Relaxed structures: amorphous As27Sb18Si13Te34.4Se7.6

A learned potential made each cell by melting and quenching, and set its density. DFT then relaxed only the atoms.

A cell of the glass (As22Sb14Se6Si11Te28), relaxed in r2SCAN-D3:
81
Lattice="13.7006 0 0 0 13.7006 0 0 0 13.7006" pbc="T T T"
Sb 9.266 6.606 0.216
Te 2.408 1.179 0.263
Te 9.678 9.489 0.776
Se 9.893 13.554 0.907
Sb 2.452 12.109 1.263
Si 8.787 1.729 1.556
As 13.418 11.971 1.635
Te 12.85 3.508 1.678
Sb 6.211 1.413 1.9
As 5.471 7.638 1.982
Te 2.006 8.959 1.973
Te 3.955 5.023 2.201
Te 12.117 6.786 2.198
Te 6.215 10.323 2.301
Sb 1.341 1.945 2.767
As 10.716 8.82 3.124
As 13.109 0.092 3.195
Te 6.623 4.03 3.215
As 9.318 2.873 3.556
As 3.951 8.537 3.701
Si 11.589 3.629 3.86
Te 3.415 13.034 3.866
Te 8.655 7.418 4.056
Te 7.012 13.398 4.099
As 12.309 5.766 4.597
Te 2.957 6.092 4.562
As 9.8 1.1 5.215
Te 0.953 10.208 5.208
Sb 0.985 13.02 5.249
As 12.088 10.599 5.35
Sb 4.629 3.065 5.596
As 12.057 2.156 5.653
Si 10.44 6.758 5.712
As 8.093 4.221 6.226
Te 5.434 6.874 6.241
Te 8.69 11.122 6.167
Sb 6.143 0.761 6.539
Se 4.895 10.579 6.591
Si 11.471 8.646 6.653
Te 1.856 2.886 6.898
As 8.497 1.977 7.139
As 5.924 4.565 7.409
As 11.94 3.846 7.48
As 9.856 5.367 7.594
Te 13.489 7.474 7.63
Si 6.891 10.205 7.62
Te 12.11 12.099 7.592
Te 7.403 7.805 8.206
Sb 10.2 10.135 8.373
Se 2.982 13.085 8.494
Si 4.4 11.361 8.698
Te 11.2 1.995 9.182
Si 1.425 2.741 9.362
Sb 1.16 11.334 9.569
Te 6.687 11.628 9.726
As 13.259 8.916 9.764
As 13.551 0.996 9.898
Se 3.273 9.788 9.909
Te 4.184 6.204 10.059
Te 7.769 4.045 10.231
Te 0.449 4.973 10.237
Te 3.556 2.06 10.55
As 1.13 7.938 11.199
Si 6.317 5.812 11.345
Si 3.71 4.318 11.669
Se 11.372 11.955 11.734
Sb 11.363 9.151 12.043
Te 7.38 7.942 12.114
Sb 10.064 1.065 12.245
As 1.203 11.492 12.33
Si 7.144 2.933 12.433
Se 11.263 6.382 12.351
Te 6.303 0.619 12.489
Sb 12.961 1.591 12.494
Te 1.514 4.835 12.827
As 0.174 9.343 13.032
Si 13.034 12.762 13.052
As 5.521 4.535 13.187
As 9.178 3.33 13.584
Sb 3.892 8.264 13.602
Sb 4.987 10.954 13.645

A cell of the glass (As21Sb15Se6Si10Te27), relaxed in r2SCAN-D3:
79
Lattice="13.5985 0 0 0 13.5985 0 0 0 13.5985" pbc="T T T"
Si 5.701 0.018 0.295
Se 1.091 10.121 0.313
Sb 2.692 7.61 0.417
Si 0.695 4.648 0.46
As 3.069 4.855 0.51
Te 7.976 12.612 0.508
Te 11.032 2.596 0.645
Te 7.91 5.235 0.688
As 6.215 2.223 1.033
Si 2.575 0.46 1.127
Te 0.173 13.203 1.265
Se 4.14 12.465 1.569
As 10.591 5.632 1.691
Te 10.242 8.314 1.83
As 8.156 1.093 2.155
Sb 7.323 7.893 2.378
Te 13.277 5.23 2.675
As 2.686 2.121 2.811
Te 3.932 8.02 2.919
Si 5.069 2.234 3.113
Sb 2.948 5.243 3.187
Te 0.29 8.668 3.419
Te 10.053 11.521 3.741
Te 7.504 10.402 3.962
Se 5.314 4.269 4.051
Sb 13.558 12.684 4.066
Te 6.567 0.537 4.24
As 1.736 10.697 4.24
Sb 11.109 8.95 4.518
Si 1.615 1.038 4.662
Se 8.528 4.415 5.078
Te 11.421 1.996 5.349
As 0.334 2.911 5.54
Te 8.452 6.923 5.784
Te 3.434 0.191 6.17
Te 12.112 5.962 6.167
Sb 5.125 6.663 6.269
Si 10.369 4.085 6.394
Te 5.17 9.506 6.354
Te 2.202 6.122 6.511
Sb 1.036 9.799 6.649
Sb 9.883 12.793 7.135
Te 13.315 12.271 7.341
Te 7.133 13.294 7.641
Te 10.266 9.729 7.658
As 3.304 10.367 7.94
As 0.541 2.632 7.956
Sb 2.909 3.899 8.051
As 11.664 7.38 8.349
Sb 6.968 3.205 8.353
Sb 1.821 0.305 8.485
Sb 9.134 6.595 8.648
As 9.631 3.948 8.675
Te 5.804 5.841 8.915
As 3.113 8.344 9.306
Te 6.944 9.506 9.837
Te 10.458 13.533 9.801
Sb 12.161 11.32 9.924
As 4.51 12.756 10.06
Sb 7.192 12.357 10.307
Se 1.067 9.099 10.36
As 13.526 5.334 10.483
Te 2.497 4.837 10.687
Si 4.666 9.192 10.92
As 12.59 3.111 11.007
Te 6.634 2.54 11.168
Te 0.369 12.903 11.399
Si 4.904 0.707 11.795
Te 10.465 7.989 11.809
Si 1.698 10.757 11.878
As 4.018 11.206 11.907
As 10.408 3.838 11.969
Sb 7.764 7.026 12.099
As 4.984 7.593 12.635
Se 2.938 1.593 12.713
As 13.481 6.39 12.685
Si 11.216 5.865 12.979
As 13.48 2.539 13.253
As 6.789 9.041 13.582

A cell of the glass (As22Sb14Se6Si10Te28), relaxed in r2SCAN-D3:
80
Lattice="13.6552 0 0 0 13.6552 0 0 0 13.6552" pbc="T T T"
Te 6.299 9.671 0.05
Sb 7.398 3.671 0.374
Si 13.429 8.988 0.365
As 0.558 11.303 0.399
Sb 11.894 2.852 0.96
Sb 3.672 9.136 0.991
Te 0.637 1.356 1.244
Se 7.405 6.04 1.405
Te 4.76 1.265 1.533
Sb 1.453 5.623 1.503
Te 11.478 12.553 2.064
Te 0.089 7.831 2.576
Se 9.506 9.157 2.568
Te 1.779 11.472 2.769
Te 8.534 0.88 3.167
Sb 2.384 1.078 3.523
Si 6.127 1.554 3.558
Si 10.251 10.997 3.672
Te 5.288 7.38 3.84
Si 13.248 12.247 3.849
Se 5.953 3.834 3.87
Te 6.341 10.986 3.926
Te 9.385 5.376 4.126
As 12.382 2.131 4.389
Te 2.518 3.817 4.463
Sb 7.798 8.64 4.541
Sb 8.447 12.427 5.027
As 0.229 0.411 5.247
Te 12.174 10.471 5.279
Si 0.2 3.664 5.448
Si 7.512 4.354 5.472
As 12.931 5.843 5.52
Te 4.913 0.467 5.558
Te 3.456 8.23 5.876
As 10.732 5.243 6.441
Te 10.869 2.623 6.512
As 7.715 2.401 6.828
As 4.497 10.47 6.774
Te 6.622 6.177 6.975
As 5.182 2.568 7.142
As 1.451 2.796 7.291
Se 6.688 9.673 7.596
Si 0.153 6.238 7.702
As 2.21 5.068 7.891
Se 0.662 8.439 7.915
Sb 0.02 12.859 8.271
As 6.421 12.73 8.446
As 2.666 13.043 8.414
Se 10.111 13.228 8.543
Te 10.234 9.305 8.702
As 8.725 3.315 8.921
As 3.169 10.672 8.96
Te 13.194 1.985 9.077
As 5.509 1.251 9.209
As 7.741 5.548 9.312
Te 12.178 5.56 9.508
Sb 5.099 4.923 9.884
Si 10.569 11.448 9.94
Si 8.226 13.403 9.861
As 6.455 9.311 10.017
Si 5.191 11.361 9.993
Te 4.33 7.706 10.123
Sb 12.665 8.478 10.079
Te 2.091 4.911 10.464
Sb 3.26 0.863 10.627
As 7.482 1.932 10.551
Te 12.986 11.607 10.766
Sb 9.214 7.066 11.408
Te 8.904 11.908 11.785
Sb 0.355 2.39 11.856
Te 4.851 12.701 12.124
Te 9.549 4.373 12.24
As 11.613 1.603 12.302
As 1.186 8.173 12.287
Te 4.99 3.853 12.534
As 2.381 10.345 12.61
Sb 6.601 7.051 12.807
Te 11.109 9.009 12.964
Te 13.115 5.074 13.237
As 2.993 6.861 13.321

A cell of the glass (As21Sb15Se6Si10Te27), relaxed in r2SCAN-D3:
79
Lattice="13.5985 0 0 0 13.5985 0 0 0 13.5985" pbc="T T T"
As 1.648 1.132 0.266
As 13.539 2.943 0.318
Si 8.94 8.25 0.3
As 4.486 12.916 0.3
Te 3.524 8.486 0.584
Te 4.739 3.911 0.794
Te 11.14 13.42 1.467
Si 3.072 2.275 1.81
Sb 5.674 10.955 1.768
Sb 12.143 7.583 2.434
Si 13.238 2.671 2.641
As 9.606 8.414 2.576
Te 7.913 12.461 2.587
As 8.485 6.231 2.954
Se 6.376 7.462 3.127
Se 4.106 0.757 3.184
Te 13.173 0.24 3.337
Sb 12.639 10.287 3.262
Te 7.746 2.842 3.421
Te 1.752 3.833 3.36
Te 11.256 4.003 3.362
Te 1.773 9.976 3.875
Sb 5.035 3.008 4.268
As 9.266 1.56 5.106
Sb 7.788 11.69 5.301
Si 6.487 7.125 5.426
As 11.198 9.723 5.508
Te 8.691 5.953 5.645
Te 4.166 6.105 5.569
As 10.409 12.043 5.689
Te 0.871 6.313 5.823
Si 11.747 3.998 5.909
Si 1.234 8.807 6.007
As 4.579 9.69 5.985
As 7.334 0.542 6.269
As 13.457 2.333 6.318
As 11.906 6.308 6.449
Te 4.338 12.217 6.817
Te 3.958 2.299 6.886
As 6.789 8.923 6.882
As 9.833 3.077 6.993
Si 13.042 9.923 6.956
Te 0.396 12.243 7.303
As 11.489 1.28 7.59
As 2.938 8.905 7.622
Sb 4.05 4.842 8.104
As 10.473 12.274 8.17
Te 0.964 3.111 8.514
As 2.551 11.251 8.497
As 8.326 13.53 8.459
Te 6.823 4.738 8.603
Sb 12.869 6.224 9
Te 6.936 11.414 9.119
Sb 7.216 7.464 9.203
Te 12.71 9.124 9.323
Te 9.409 10.05 9.294
Sb 11.857 2.318 10.01
Te 10.306 5.543 10.04
Sb 3.381 0.229 10.308
Te 4.732 7.97 10.455
Sb 8.907 1.886 10.606
As 5.715 1.561 10.812
Se 12.48 0.188 11.416
Sb 4.245 3.677 11.618
As 2.064 2.111 11.667
Sb 1.993 9.119 11.892
Se 3.922 11.799 11.85
Te 8.795 13.152 12.213
Te 0.334 6.751 12.288
Se 10.585 8.876 12.458
Sb 10.778 5.355 12.807
Si 5.584 7.779 12.847
Se 9.994 2.833 13.076
Te 7.77 6.106 13.143
Te 7.098 9.917 13.1
Sb 6.536 0.961 13.298
Si 11.882 1.407 13.268
Te 0.167 10.639 13.417
Si 12.55 8.432 13.594

A cell of the glass (As22Sb14Se6Si11Te28), relaxed in r2SCAN-D3:
81
Lattice="13.7006 0 0 0 13.7006 0 0 0 13.7006" pbc="T T T"
As 11.17 7.129 0.147
Sb 7.468 12.475 0.148
As 0.752 12.548 0.732
Se 0.562 2.763 0.93
Sb 2.386 0.99 1.138
As 8.565 5.076 1.065
Si 2.373 9.269 1.199
Te 4.872 9.724 1.169
Te 7.053 1.295 1.26
As 12.638 5.763 1.565
Te 2.137 6.842 1.804
Sb 10.77 3.814 1.89
Te 4.584 12.35 1.995
Te 9.844 8.12 2.239
Te 12.798 9.908 2.604
As 1.484 11.019 2.56
Te 11.423 13.615 2.578
As 7.469 4.092 3.098
As 5.059 4.7 3.296
Sb 13.119 2.094 3.467
Si 11.547 6.66 3.48
Te 8.264 11.402 3.635
Te 1.864 0.819 3.906
As 10.632 4.694 4.441
Sb 5.864 12.647 4.547
As 8.434 5.801 4.552
Te 5.116 6.935 4.647
Sb 2.266 7.408 4.56
Si 9.99 13.098 4.566
Te 5.231 2.874 5.239
Te 1.314 4.777 5.381
Te 12.747 7.914 5.375
Te 8.933 1.44 5.548
Te 4.467 10.533 5.716
Te 8.86 8.907 6.038
As 11.273 12.09 6.332
Te 13.271 1.886 6.532
As 12.72 5.634 6.73
Te 7.796 4.924 6.946
Sb 3.838 4.593 7.017
Si 9.545 10.914 7.47
Sb 10.903 0.781 7.554
As 0.97 12.145 7.554
As 4.733 0.44 7.767
Te 9.598 6.866 7.872
Te 7.598 12.51 7.95
Te 2.229 7.361 8.201
Sb 3.585 11.757 8.153
Sb 2.693 2.197 8.332
Si 0.039 6.24 8.844
Te 0.461 10.17 9.232
Te 6.144 8.874 9.394
Se 10.486 10.082 9.398
Te 0.125 0.113 9.477
Se 5.233 5.603 9.669
As 7.002 2.477 9.788
As 0.542 4.159 9.904
Si 5.283 0.857 10.045
Si 7.035 11.132 9.982
Se 12.341 7.237 10.287
Se 9.799 4.421 10.506
Sb 3.423 7.255 10.846
As 10.171 0.811 10.909
As 3.482 2.155 10.895
Si 5.285 3.691 10.895
Si 9.053 10.749 11.064
As 13.283 11.813 11.114
As 7.458 7.367 11.174
Si 8.718 2.601 11.437
Te 5.491 12.432 11.56
Sb 12.174 4.628 11.654
Te 1.849 5.186 11.967
As 1.725 11.612 12.344
Te 12.219 1.663 12.355
Se 8.532 9.086 12.554
Sb 10.065 12.529 12.666
As 1.365 9.202 12.754
As 5.509 4.143 13.222
Te 5.772 6.77 13.227
Si 7.732 3.252 13.494
Sb 12.49 9.477 13.54

A cell of the glass (As22Sb14Se6Si10Te27), relaxed in r2SCAN-D3:
79
Lattice="13.5874 0 0 0 13.5874 0 0 0 13.5874" pbc="T T T"
Se 3.9 0.364 0.027
As 0.795 4.94 0.047
Te 10.413 3.6 0.198
Te 7.061 8.18 0.439
Sb 11.044 0.422 0.485
Te 10.887 7.28 0.585
Se 0.047 1.139 0.804
Te 11.879 11.124 0.908
Te 3.11 4.248 0.991
As 3.975 6.724 1.125
Te 8.057 4.242 1.52
Sb 4.435 11.054 1.604
Si 6.755 12.2 1.908
Se 1.409 9.197 2.331
Te 13.207 4.981 2.419
Sb 8.819 6.808 2.462
As 5.854 8.948 2.616
As 6.27 0.738 2.836
Si 2.649 7.432 3.066
As 7.663 10.482 3.328
Sb 10.954 11.305 3.652
Te 5.421 4.34 3.826
As 3.422 11.964 3.997
As 13.498 12.182 3.994
Te 8.541 1.137 4.054
As 11.919 8.843 4.134
Te 1.942 1.843 4.155
As 1.329 5.784 4.179
As 0.554 9.845 4.539
Si 2.997 4.072 4.699
Se 10.109 5.305 4.727
Si 5.426 13.138 4.693
Te 3.908 7.98 5.279
Si 4.482 10.46 5.479
As 6.761 11.309 5.505
Sb 7.185 3.076 5.764
Sb 11.455 1.303 6.047
Se 7.882 7.914 6.237
Si 9.945 6.789 6.38
Si 11.535 8.537 6.467
Sb 13.249 12.676 6.601
Te 5.335 1.113 6.684
Sb 1.742 1.134 6.884
As 13.513 7.459 7.232
Te 2.874 4.465 7.26
As 10.464 10.523 7.307
Te 13.206 2.937 7.479
Te 5.438 5.46 7.564
Te 3.383 11.124 7.716
Si 8.61 9.215 7.996
Te 9.449 1.149 8.058
As 10.129 5.628 8.481
As 12.55 5.896 8.904
Sb 4.907 9.112 9.228
Te 7.163 10.815 9.26
Sb 0.819 8.83 9.427
Si 9.235 7.565 9.504
As 11.627 10.694 9.485
As 6.538 4.482 9.774
As 10.848 2.28 10.006
Te 5.953 0.793 10.211
As 13.508 13.47 10.323
Te 2.669 6.635 10.432
Te 1.581 1.943 10.784
Te 7.125 6.894 10.758
As 10.828 8.761 10.833
Se 10.13 12.121 10.802
As 12.777 7.319 10.956
Sb 3.449 13.049 11.235
Si 11.419 0.361 11.391
Te 8.854 3.217 11.478
Te 4.718 4.255 11.689
Te 4.435 10.074 11.945
Te 0.793 11.632 11.93
As 13.479 2.768 12.715
Sb 2.44 8.115 12.809
Sb 6.162 1.593 12.866
Sb 9.625 9.686 13.223
Te 7.927 12.663 13.327
